Relaxed structures from a DFT study of interstitial H in amorphous In-Ga oxide (In:Ga = 2:1)

They can include metastable forms and reference structures, such as a clean host or a free molecule. Learned potentials proposed many of the starting structures, and made any amorphous part.

A periodic cell (Ga24HIn48O108, charge +1), relaxed in r2SCAN:
181
Lattice="13.109 0 0 0 13.109 0 0 0 13.109" pbc="T T T"
In 10.447 1.135 0.102
O 5.68 6.751 0.097
O 6.319 0.92 0.152
O 1.584 9.814 0.218
In 3.685 10.224 0.222
In 0.291 11.412 0.428
O 8.91 12.667 0.499
In 4.283 0.874 0.592
O 0.953 5.055 0.61
O 8.761 2.161 0.822
O 4.214 3.019 0.771
O 7.075 4.248 0.802
Ga 10.512 9.205 0.844
O 1.012 2.118 1.035
O 11.382 7.546 0.954
O 3.455 12.148 0.965
O 10.822 4.676 1.087
In 7.069 9.702 1.169
In 0.538 7.249 1.406
In 12.724 3.78 1.51
O 11.891 10.287 1.62
In 2.72 4.607 1.654
O 4.856 9.445 1.728
In 8.982 3.963 1.775
O 9.167 10.096 1.829
In 7.469 0.459 1.879
Ga 5.674 3.685 1.889
In 4.768 7.303 1.924
O 2.627 6.833 1.974
O 6.46 11.66 2.013
In 10.349 11.919 2.017
O 8.821 6.073 2.094
O 11.246 0.703 2.187
O 0.903 12.302 2.232
Ga 10.738 6.435 2.381
O 4.595 5.078 2.452
O 6.735 7.911 2.528
Ga 2.7 12.447 2.632
In 0.195 1.13 2.677
O 12.582 5.893 2.693
O 3.659 0.933 2.82
O 6.322 2.255 2.968
O 0.784 8.59 2.984
O 1.591 3.75 3.218
O 12.09 2.929 3.34
O 10.257 8.121 3.349
O 8.85 0.116 3.444
Ga 7.615 6.63 3.452
In 5.454 10.775 3.628
O 9.275 3.374 3.703
In 12.538 9.938 3.671
O 6.667 5.025 3.773
Ga 9.353 9.762 3.76
O 3.349 11.178 3.789
In 10.382 1.636 3.99
In 2.217 7.435 3.95
O 10.748 11.029 3.993
O 7.642 10.438 4.21
H 10.064 4.81 4.317
O 10.604 5.634 4.259
O 4.275 7.107 4.282
In 12.776 4.672 4.436
O 1.116 1.012 4.502
In 4.906 1.263 4.486
Ga 4.865 5.317 4.462
Ga 2.187 2.68 4.688
In 7.481 3.287 4.66
O 3.85 3.845 4.902
O 0.585 11.308 4.891
O 5.833 12.548 4.966
O 7.883 7.145 5.198
In 7.992 12.396 5.243
O 1.119 6.22 5.266
Ga 2.306 10.732 5.251
In 10.297 7.473 5.363
O 12.089 8.766 5.538
O 2.392 8.885 5.519
O 11.578 0.95 5.581
O 5.26 9.689 5.553
O 9.426 9.353 5.698
Ga 0.083 12.947 5.75
O 8.83 1.527 5.857
O 3.346 1.646 5.899
O 6.086 2.378 5.891
O 0.97 3.559 5.855
In 7.36 9.267 6.024
O 11.467 3.986 6.139
O 5.338 5.742 6.29
O 8.045 4.464 6.361
In 4.453 7.88 6.397
In 0.7 8.072 6.582
In 11.035 10.467 6.552
O 9.589 12.01 6.598
Ga 7.119 6.086 6.744
O 2.982 11.601 6.723
Ga 1.295 5.072 6.897
Ga 10.145 0.594 6.969
In 12.574 2.503 7.046
In 4.295 3.392 7
O 7.168 11.21 7.012
In 5.112 11.516 6.988
O 0.815 0.859 7.248
O 9.71 6.787 7.189
O 12.284 11.993 7.166
In 9.943 4.659 7.283
O 6.549 7.906 7.397
In 7.518 2.352 7.493
O 0.159 6.372 7.607
In 2.87 0.49 7.675
O 2.953 4.957 7.657
O 0.716 9.723 7.784
O 4.95 0.298 8.047
O 3.112 7.76 8.005
O 11.194 1.396 8.297
O 10.745 9.361 8.335
O 8.54 0.627 8.366
O 5.849 3.242 8.468
O 0.412 3.864 8.483
O 4.564 10.217 8.589
O 8.903 3.42 8.707
O 7.15 5.829 8.746
In 2.531 10.166 8.698
O 3.132 2.341 8.756
Ga 10.305 7.59 8.767
In 8.01 11.733 8.858
In 12.956 12.967 8.948
Ga 3.079 6.223 9.014
O 10.673 5.464 9.117
Ga 7.022 7.786 9.23
O 2.081 12.301 9.322
In 12.549 9.584 9.447
Ga 1.559 2.844 9.518
In 12.74 5.64 9.465
O 7.456 9.726 9.501
Ga 6.016 4.607 9.769
In 9.595 1.804 9.879
O 8.833 7.556 9.949
O 11.868 7.633 9.943
In 5.403 1.113 9.952
O 0.446 1.493 10.099
O 12.136 11.482 10.149
In 8.913 5.207 10.195
O 4.461 5.616 10.152
O 1.625 6.089 10.17
O 6.338 12.263 10.179
O 1.341 9.494 10.339
In 5.515 10.221 10.473
O 5.771 8.011 10.584
O 9.125 11.479 10.781
O 7.678 1.335 10.89
O 5.533 3.019 11.002
Ga 2.677 12.519 11.101
O 10.709 0.695 11.165
O 1.743 3.463 11.321
O 7.16 4.978 11.291
In 8.617 9.39 11.291
Ga 10.839 11.954 11.327
O 9.532 3.401 11.399
O 3.778 11.048 11.404
O 3.773 0.924 11.506
O 12.366 5.209 11.531
Ga 4.629 6.884 11.694
In 3.775 3.56 11.822
Ga 1.365 5.457 11.935
Ga 1.742 8.662 11.859
In 11.431 7.246 11.951
In 7.478 12.55 11.99
O 9.727 5.945 12.099
O 10.675 9.342 12.08
In 0.529 1.679 12.165
In 7.398 2.872 12.249
O 3.514 8.304 12.151
O 1.206 12.775 12.185
Ga 10.891 4.294 12.298
O 6.819 10.507 12.296
O 0.584 7.333 12.41
O 3.253 5.458 12.53
O 11.861 2.692 12.844
O 11.509 12.228 13.046
In 7.726 6.345 13.071
O 8.325 8.339 13.105

A periodic cell (Ga24HIn48O108, charge +1), relaxed in HSE06:
181
Lattice="13.109 0 0 0 13.109 0 0 0 13.109" pbc="T T T"
In 10.452 1.129 0.105
O 5.649 6.701 0.097
O 6.335 0.888 0.171
O 1.586 9.851 0.199
In 3.68 10.219 0.218
In 0.312 11.45 0.429
O 8.925 12.671 0.52
In 4.306 0.856 0.577
O 0.941 5.034 0.616
O 8.77 2.171 0.789
O 4.214 2.99 0.757
O 7.07 4.232 0.797
Ga 10.571 9.221 0.867
O 0.966 2.124 1.03
O 11.379 7.536 0.967
O 3.482 12.143 0.959
O 10.8 4.653 1.062
In 7.058 9.688 1.165
In 0.522 7.199 1.422
In 12.69 3.772 1.489
O 11.921 10.315 1.626
In 2.709 4.601 1.661
O 4.858 9.423 1.694
In 8.973 3.953 1.771
O 9.184 10.077 1.813
In 7.474 0.438 1.886
Ga 5.661 3.664 1.877
In 4.756 7.29 1.918
O 2.613 6.814 1.988
O 6.48 11.631 2.039
In 10.355 11.917 2.016
O 8.815 6.055 2.107
O 11.251 0.693 2.191
O 0.938 12.335 2.217
Ga 10.718 6.433 2.393
O 4.584 5.047 2.457
O 6.715 7.894 2.523
Ga 2.732 12.443 2.625
In 0.201 1.14 2.68
O 12.553 5.853 2.686
O 3.704 0.91 2.822
O 6.327 2.261 2.97
O 0.749 8.553 2.985
O 1.613 3.733 3.228
O 12.086 2.929 3.326
O 10.244 8.115 3.355
O 8.842 0.126 3.451
Ga 7.607 6.633 3.456
In 5.469 10.78 3.649
O 9.26 3.359 3.691
In 12.554 9.945 3.678
O 6.653 5.041 3.795
Ga 9.356 9.764 3.754
O 3.367 11.165 3.781
In 10.379 1.635 3.984
In 2.2 7.431 3.954
O 10.754 11.02 3.966
O 7.653 10.441 4.225
H 10.06 4.822 4.323
O 10.599 5.638 4.27
O 4.247 7.107 4.265
In 12.772 4.653 4.432
O 1.103 1.027 4.504
In 4.925 1.257 4.491
Ga 4.855 5.327 4.473
Ga 2.188 2.685 4.705
In 7.476 3.311 4.66
O 0.604 11.318 4.875
O 3.841 3.876 4.96
O 5.85 12.549 4.977
O 7.9 7.163 5.193
Ga 2.321 10.734 5.248
In 7.997 12.399 5.244
O 1.09 6.223 5.26
In 10.284 7.487 5.36
O 12.082 8.786 5.534
O 2.371 8.885 5.511
O 11.573 0.96 5.573
O 5.274 9.685 5.566
O 9.432 9.366 5.699
Ga 0.079 12.955 5.739
O 8.826 1.538 5.867
O 3.357 1.638 5.887
O 6.097 2.384 5.881
O 0.964 3.567 5.862
In 7.373 9.288 6.037
O 11.476 3.994 6.155
O 5.349 5.824 6.275
O 8.051 4.491 6.356
In 4.469 7.878 6.39
In 0.677 8.086 6.566
In 11.025 10.476 6.561
O 9.598 12.027 6.57
Ga 7.128 6.111 6.743
O 3.01 11.61 6.707
Ga 1.298 5.085 6.891
Ga 10.137 0.61 6.958
In 4.266 3.368 7.02
O 7.173 11.223 7.032
In 5.121 11.521 7.014
In 12.572 2.506 7.054
O 12.296 11.984 7.147
O 0.811 0.857 7.243
O 9.755 6.788 7.184
In 9.945 4.667 7.28
O 6.592 7.929 7.406
In 7.513 2.366 7.484
O 0.209 6.399 7.632
In 2.867 0.479 7.67
O 2.95 4.967 7.66
O 0.742 9.704 7.799
O 3.167 7.771 8.019
O 4.939 0.299 8.078
O 11.188 1.393 8.286
O 10.782 9.35 8.323
O 8.524 0.628 8.37
O 5.845 3.277 8.441
O 0.395 3.868 8.49
O 4.561 10.251 8.617
O 3.094 2.339 8.715
O 8.905 3.419 8.685
In 2.542 10.141 8.719
O 7.152 5.844 8.752
Ga 10.314 7.593 8.77
In 7.993 11.746 8.884
In 12.966 12.957 8.929
Ga 3.073 6.231 9.015
O 10.672 5.47 9.116
Ga 7.031 7.802 9.238
O 2.082 12.288 9.318
In 12.564 9.578 9.445
Ga 1.54 2.837 9.511
In 12.739 5.65 9.466
O 7.462 9.742 9.526
Ga 6.008 4.619 9.758
In 9.58 1.808 9.864
O 8.839 7.571 9.941
In 5.415 1.091 9.98
O 11.864 7.638 9.961
O 0.436 1.479 10.093
O 12.131 11.481 10.126
In 8.91 5.22 10.185
O 4.462 5.639 10.16
O 1.622 6.072 10.178
O 6.351 12.264 10.199
O 1.34 9.472 10.344
In 5.527 10.232 10.487
O 5.777 8.032 10.591
O 9.132 11.471 10.79
O 7.662 1.337 10.898
O 5.517 3.018 10.985
Ga 2.687 12.507 11.094
O 10.659 0.699 11.167
O 1.758 3.433 11.313
O 7.163 4.962 11.278
In 8.607 9.392 11.313
Ga 10.846 11.972 11.309
O 9.525 3.412 11.361
O 3.782 11.032 11.407
O 3.804 0.889 11.497
O 12.353 5.215 11.53
Ga 4.632 6.904 11.685
In 3.779 3.566 11.829
Ga 1.363 5.455 11.945
Ga 1.727 8.66 11.879
In 11.411 7.233 11.96
In 7.502 12.553 12.002
O 9.709 5.943 12.093
O 10.647 9.303 12.109
In 0.533 1.688 12.156
In 7.412 2.884 12.232
O 3.496 8.291 12.158
O 1.228 12.799 12.185
Ga 10.878 4.286 12.279
O 6.83 10.534 12.308
O 0.579 7.328 12.436
O 3.229 5.429 12.542
O 11.851 2.681 12.814
O 11.527 12.23 13.023
In 7.697 6.328 13.059
O 8.226 8.317 13.072

A periodic cell (Ga24HIn48O108, charge -1), relaxed in r2SCAN:
181
Lattice="13.109 0 0 0 13.109 0 0 0 13.109" pbc="T T T"
O 6.321 0.93 0.147
In 10.43 1.126 0.075
O 5.65 6.671 0.098
In 3.951 10.304 0.112
O 1.741 9.899 0.262
In 0.35 11.408 0.415
In 4.286 0.918 0.571
O 0.982 5.003 0.586
O 8.879 12.697 0.564
O 8.757 2.203 0.734
O 4.243 3.059 0.716
O 7.106 4.281 0.794
Ga 10.637 9.162 0.927
O 3.494 12.171 0.9
O 1.006 2.082 1.039
O 10.88 4.6 1.017
O 11.418 7.466 1.031
In 7.057 9.714 1.185
In 0.545 7.177 1.451
In 12.757 3.762 1.553
In 2.742 4.578 1.65
O 11.984 10.272 1.609
In 9.041 3.999 1.728
O 4.845 9.452 1.813
O 9.19 10.058 1.751
In 7.458 0.523 1.9
Ga 5.704 3.725 1.878
In 4.759 7.31 1.913
In 10.372 11.915 1.947
O 2.621 6.805 1.989
O 8.902 6.101 2.122
O 6.48 11.694 2.064
O 11.231 0.711 2.185
O 0.926 12.318 2.212
O 6.771 7.847 2.433
O 4.601 5.084 2.452
Ga 10.781 6.465 2.574
Ga 2.723 12.436 2.572
In 0.184 1.119 2.699
O 12.623 5.775 2.678
O 3.681 0.92 2.779
O 6.293 2.268 2.933
O 0.736 8.54 3.023
O 1.639 3.663 3.154
O 10.362 8.252 3.341
O 12.098 2.912 3.373
Ga 7.64 6.616 3.442
O 8.789 0.186 3.474
O 9.232 3.277 3.572
In 5.409 10.755 3.609
Ga 9.367 9.799 3.734
In 12.523 9.941 3.707
O 6.667 5.031 3.767
O 3.327 11.189 3.77
O 10.74 11.075 3.885
In 10.38 1.637 4.013
In 2.226 7.449 3.964
O 7.625 10.378 4.152
O 4.288 7.141 4.252
O 10.688 5.794 4.373
O 1.123 1.004 4.514
In 4.893 1.278 4.458
In 12.547 4.701 4.52
Ga 4.87 5.346 4.466
In 7.532 3.293 4.632
Ga 2.146 2.699 4.68
O 3.816 3.906 4.922
O 0.588 11.328 4.892
O 5.793 12.542 4.965
In 7.923 12.333 5.149
O 7.82 7.206 5.17
O 1.105 6.274 5.275
Ga 2.31 10.768 5.259
In 10.386 7.543 5.405
O 2.405 8.916 5.529
O 5.261 9.702 5.545
O 11.617 0.994 5.599
O 12.106 8.877 5.599
O 9.434 9.399 5.697
O 6.08 2.39 5.83
O 0.916 3.594 5.821
Ga 0.063 12.951 5.763
O 3.336 1.667 5.881
O 8.928 1.803 5.872
In 7.359 9.254 5.997
O 11.449 3.961 6.225
O 9.648 12.17 6.24
O 5.312 5.819 6.285
O 7.951 4.502 6.351
In 4.445 7.917 6.412
In 0.706 8.121 6.606
Ga 7.102 6.146 6.728
In 10.923 10.536 6.68
O 3.025 11.642 6.701
Ga 1.283 5.113 6.836
Ga 10.058 0.679 6.939
In 4.256 3.395 6.984
O 7.21 11.195 6.996
In 5.147 11.523 6.996
In 12.568 2.482 7.072
In 9.861 4.679 7.189
O 9.596 6.802 7.166
O 12.292 11.969 7.188
O 0.802 0.845 7.268
O 6.547 7.941 7.411
In 7.483 2.421 7.454
O 2.92 4.964 7.634
O 0.149 6.393 7.604
In 2.862 0.486 7.665
O 0.779 9.732 7.857
O 3.118 7.753 8.03
O 4.94 0.282 8.085
O 8.447 0.692 8.262
O 11.157 1.361 8.307
O 10.866 9.193 8.298
O 5.813 3.28 8.422
O 0.398 3.847 8.489
O 4.592 10.178 8.548
O 3.099 2.346 8.716
O 8.877 3.464 8.702
O 7.127 5.84 8.736
Ga 10.354 7.465 8.75
H 9.855 11.466 8.704
In 2.569 10.161 8.816
In 8.126 11.676 8.867
O 10.681 5.471 9.044
Ga 3.073 6.202 9.006
In 12.907 12.928 8.971
Ga 7.02 7.756 9.239
O 2.037 12.299 9.3
In 12.748 5.611 9.45
Ga 1.541 2.819 9.509
In 12.584 9.512 9.498
O 7.476 9.648 9.595
Ga 6.026 4.603 9.739
In 9.541 1.768 9.821
O 8.866 7.48 9.925
In 5.497 1.045 9.971
O 11.886 7.569 10.008
O 0.416 1.476 10.097
In 8.938 5.17 10.182
O 4.435 5.543 10.151
O 1.624 6.053 10.163
O 12.118 11.413 10.212
O 6.437 12.174 10.155
O 1.353 9.412 10.4
In 5.534 10.176 10.445
O 5.707 7.951 10.54
O 7.635 1.288 10.877
O 5.551 2.996 10.971
O 10.58 0.607 11.138
Ga 2.677 12.521 11.062
In 8.803 9.222 11.23
O 3.676 10.975 11.216
O 9.049 11.305 11.221
O 1.777 3.429 11.308
O 9.564 3.366 11.337
O 7.171 4.951 11.267
Ga 10.793 11.894 11.372
O 3.831 0.864 11.467
O 12.385 5.165 11.522
Ga 4.614 6.865 11.698
In 3.809 3.621 11.757
Ga 1.377 5.465 11.934
In 11.486 7.147 12.02
Ga 1.804 8.703 11.975
O 9.714 5.916 12.106
In 7.404 12.467 12.073
In 0.56 1.672 12.166
In 7.405 2.862 12.226
O 3.577 8.317 12.215
O 10.761 9.193 12.154
O 1.223 12.779 12.161
Ga 10.921 4.215 12.277
O 3.252 5.488 12.507
O 0.636 7.331 12.459
O 6.226 10.622 12.506
O 11.88 2.618 12.792
O 8.115 8.373 12.973
In 7.705 6.34 13.066
O 11.532 12.229 13.062

A periodic cell (Ga24HIn48O108, charge -1), relaxed in HSE06:
181
Lattice="13.109 0 0 0 13.109 0 0 0 13.109" pbc="T T T"
In 10.422 1.132 0.08
O 5.631 6.655 0.093
In 3.946 10.294 0.115
O 6.344 0.891 0.164
O 1.742 9.915 0.254
In 0.376 11.429 0.417
In 4.32 0.894 0.563
O 0.984 4.975 0.588
O 8.9 12.704 0.603
O 8.756 2.22 0.696
O 4.247 3.031 0.701
O 7.105 4.284 0.782
Ga 10.657 9.142 0.936
O 3.515 12.163 0.9
O 0.939 2.08 1.043
O 10.869 4.55 0.97
O 11.417 7.444 1.044
In 7.05 9.698 1.181
In 12.73 3.753 1.537
In 0.53 7.135 1.464
O 11.998 10.274 1.6
In 9.037 4.004 1.708
In 2.737 4.572 1.661
O 9.201 10.038 1.736
O 4.846 9.433 1.797
In 7.462 0.503 1.918
Ga 5.697 3.71 1.858
In 4.753 7.295 1.913
In 10.425 11.888 1.897
O 2.606 6.789 1.999
O 6.498 11.663 2.086
O 11.21 0.7 2.204
O 8.925 6.088 2.162
O 0.945 12.349 2.196
O 4.599 5.064 2.446
O 6.762 7.83 2.426
Ga 10.776 6.483 2.613
Ga 2.739 12.438 2.565
In 0.166 1.123 2.711
O 12.596 5.734 2.668
O 3.724 0.896 2.779
O 6.291 2.277 2.922
O 0.698 8.509 3.025
O 1.676 3.63 3.155
O 12.091 2.916 3.369
Ga 7.638 6.617 3.446
O 10.381 8.272 3.355
O 9.221 3.278 3.545
O 8.709 0.271 3.553
In 5.399 10.746 3.609
Ga 9.37 9.813 3.72
In 12.511 9.933 3.714
O 6.659 5.047 3.786
O 10.733 11.089 3.847
O 3.322 11.17 3.752
In 10.364 1.647 4.023
In 2.21 7.452 3.962
O 4.261 7.138 4.227
O 7.629 10.367 4.155
O 10.723 5.833 4.41
O 1.113 1.007 4.512
In 4.92 1.269 4.457
In 12.536 4.69 4.524
Ga 4.869 5.356 4.473
In 7.542 3.315 4.626
Ga 2.149 2.69 4.69
O 0.584 11.33 4.876
O 3.828 3.927 4.966
O 5.784 12.523 4.97
In 7.905 12.297 5.149
O 7.842 7.229 5.164
Ga 2.306 10.771 5.248
O 1.089 6.28 5.267
In 10.381 7.574 5.422
O 2.383 8.918 5.521
O 5.265 9.688 5.543
O 11.618 1 5.594
O 12.098 8.898 5.609
O 9.437 9.429 5.697
O 6.123 2.368 5.808
O 0.921 3.598 5.822
Ga 0.055 12.954 5.755
O 3.354 1.66 5.865
O 9.011 1.931 5.921
In 7.363 9.253 5.99
O 9.627 12.198 6.249
O 11.483 3.995 6.26
O 7.955 4.538 6.343
O 5.323 5.898 6.266
In 4.449 7.919 6.406
In 0.688 8.135 6.598
Ga 7.11 6.173 6.73
In 10.898 10.557 6.707
O 3.038 11.66 6.668
Ga 1.293 5.125 6.818
Ga 10.047 0.713 6.936
In 4.226 3.375 6.997
O 7.193 11.189 6.997
In 5.136 11.522 7.004
In 12.568 2.483 7.078
In 9.863 4.685 7.179
O 9.622 6.81 7.17
O 12.294 11.961 7.18
O 0.798 0.839 7.262
In 7.489 2.459 7.444
O 6.58 7.963 7.419
O 2.919 4.971 7.635
O 0.204 6.411 7.624
In 2.859 0.474 7.659
O 0.796 9.709 7.883
O 3.16 7.761 8.041
O 4.925 0.27 8.116
O 8.422 0.717 8.252
O 11.156 1.358 8.308
O 10.879 9.2 8.303
O 5.808 3.329 8.378
O 0.383 3.837 8.504
O 4.581 10.211 8.571
O 3.067 2.339 8.677
O 8.879 3.48 8.692
O 7.126 5.86 8.741
H 9.832 11.489 8.744
Ga 10.355 7.474 8.76
In 2.571 10.135 8.848
In 8.105 11.686 8.852
O 10.682 5.482 9.042
Ga 3.064 6.206 9.004
In 12.917 12.919 8.955
Ga 7.026 7.774 9.245
O 2.045 12.281 9.298
In 12.748 5.614 9.442
Ga 1.529 2.807 9.507
In 12.588 9.508 9.505
O 7.483 9.662 9.616
Ga 6.014 4.62 9.722
In 9.525 1.77 9.806
O 8.868 7.495 9.927
In 5.511 1.014 9.994
O 11.885 7.572 10.018
O 0.424 1.449 10.096
In 8.936 5.177 10.165
O 4.437 5.572 10.151
O 1.621 6.035 10.169
O 12.109 11.416 10.195
O 6.464 12.168 10.169
O 1.344 9.405 10.42
O 5.714 7.97 10.547
In 5.548 10.186 10.455
O 7.614 1.29 10.879
O 5.536 2.998 10.943
O 10.511 0.603 11.148
Ga 2.692 12.507 11.056
O 7.171 4.938 11.248
In 8.798 9.218 11.248
O 3.686 10.96 11.226
O 1.798 3.394 11.305
O 9.556 3.372 11.298
O 9.068 11.283 11.279
Ga 10.796 11.908 11.363
O 3.868 0.825 11.464
O 12.375 5.164 11.513
Ga 4.611 6.877 11.689
In 3.816 3.622 11.765
Ga 1.381 5.463 11.942
In 11.469 7.121 12.025
Ga 1.79 8.693 11.994
O 9.692 5.909 12.096
In 7.431 12.457 12.086
In 0.565 1.666 12.162
In 7.415 2.872 12.204
Ga 10.921 4.185 12.242
O 3.562 8.309 12.217
O 10.746 9.145 12.171
O 1.252 12.79 12.166
O 3.245 5.469 12.504
O 0.634 7.317 12.482
O 6.243 10.632 12.513
O 11.872 2.586 12.738
In 7.677 6.329 13.023
O 8.066 8.355 12.957
O 11.561 12.24 13.046
